Relaxed surfaces of AlAuPt2 (P4/mmm)

Miller indices refer to the conventional cell with roughly a = 2.9 Å, c = 7.4 Å. A slab's termination, or an adsorbate's site, needn't be the most stable one. Unless it was free, the lattice is the bulk crystal's, which may come from another functional.

A (001) slab (2 Al, 2 Au and 4 Pt atoms), relaxed in r2SCAN with the first 3 atoms held:
8
Lattice="2.8839 0 0 0 2.8839 0 0 0 26.8453" pbc="T T F"
Au 0 0 12.374
Pt 1.442 1.442 14.471
Al 0 0 16.055
Pt 1.442 1.442 7.115
Al 0 0 8.649
Pt 1.442 1.442 10.299
Pt 1.442 1.442 17.63
Au 0 0 19.71

A (102) slab (7 Al, 7 Au and 14 Pt atoms), relaxed in r2SCAN:
28
Lattice="2.8839 0 0 0 9.352 0 0 0 28.1579" pbc="T T F"
Au 0 2.928 7.213
Pt 1.442 0.373 7.286
Al 0 7.655 7.252
Pt 1.442 5.527 7.392
Pt 1.442 7.926 9.445
Al 0 5.801 9.485
Au 0 1.151 9.587
Pt 1.442 3.664 9.69
Pt 1.442 6.139 11.629
Al 0 4.017 11.781
Au 0 8.688 11.84
Pt 1.442 1.878 11.984
Pt 1.442 4.369 13.893
Al 0 2.237 14.079
Au 0 6.913 14.079
Pt 1.442 0.105 14.265
Pt 1.442 2.596 16.174
Au 0 5.139 16.318
Al 0 0.458 16.377
Pt 1.442 7.688 16.529
Pt 1.442 0.81 18.468
Au 0 3.323 18.571
Pt 1.442 5.901 18.713
Al 0 8.025 18.673
Pt 1.442 8.299 20.766
Au 0 1.546 20.945
Pt 1.442 4.101 20.872
Al 0 6.171 20.906

A (103) slab (14 Al, 14 Au and 28 Pt atoms), relaxed in r2SCAN:
56
Lattice="2.8839 0 0 0 22.7195 0 0 0 27.3021" pbc="T T F"
Au 0 2.703 7.229
Pt 1.442 16.432 7.746
Pt 1.442 5.093 7.81
Al 0 7.159 8.12
Al 0 18.462 8.072
Pt 1.442 20.459 8.481
Pt 1.442 9.137 8.602
Au 0 0.2 8.724
Au 0 11.562 8.899
Pt 1.442 13.962 9.521
Pt 1.442 2.597 9.665
Al 0 16.129 9.789
Al 0 4.773 9.893
Pt 1.442 6.874 10.301
Pt 1.442 18.277 10.281
Au 0 20.778 10.876
Au 0 9.363 11.012
Pt 1.442 0.435 11.521
Pt 1.442 11.791 11.527
Al 0 13.925 11.628
Al 0 2.557 11.775
Pt 1.442 4.671 12.04
Pt 1.442 16.043 11.958
Au 0 18.524 12.741
Au 0 7.152 12.808
Pt 1.442 20.973 13.389
Pt 1.442 9.612 13.517
Al 0 0.378 13.651
Al 0 11.737 13.651
Pt 1.442 13.863 13.785
Pt 1.442 2.501 13.913
Au 0 16.323 14.494
Au 0 4.951 14.561
Pt 1.442 7.432 15.344
Pt 1.442 18.804 15.262
Al 0 20.918 15.527
Al 0 9.549 15.675
Pt 1.442 0.321 15.781
Pt 1.442 11.684 15.775
Au 0 14.111 16.29
Au 0 2.697 16.426
Pt 1.442 5.198 17.021
Pt 1.442 16.601 17.001
Al 0 18.702 17.409
Al 0 7.346 17.513
Pt 1.442 20.877 17.637
Pt 1.442 9.512 17.781
Au 0 11.912 18.403
Au 0 0.555 18.578
Pt 1.442 14.338 18.7
Pt 1.442 3.016 18.821
Al 0 5.012 19.23
Al 0 16.315 19.182
Pt 1.442 18.382 19.492
Pt 1.442 7.043 19.556
Au 0 20.772 20.073
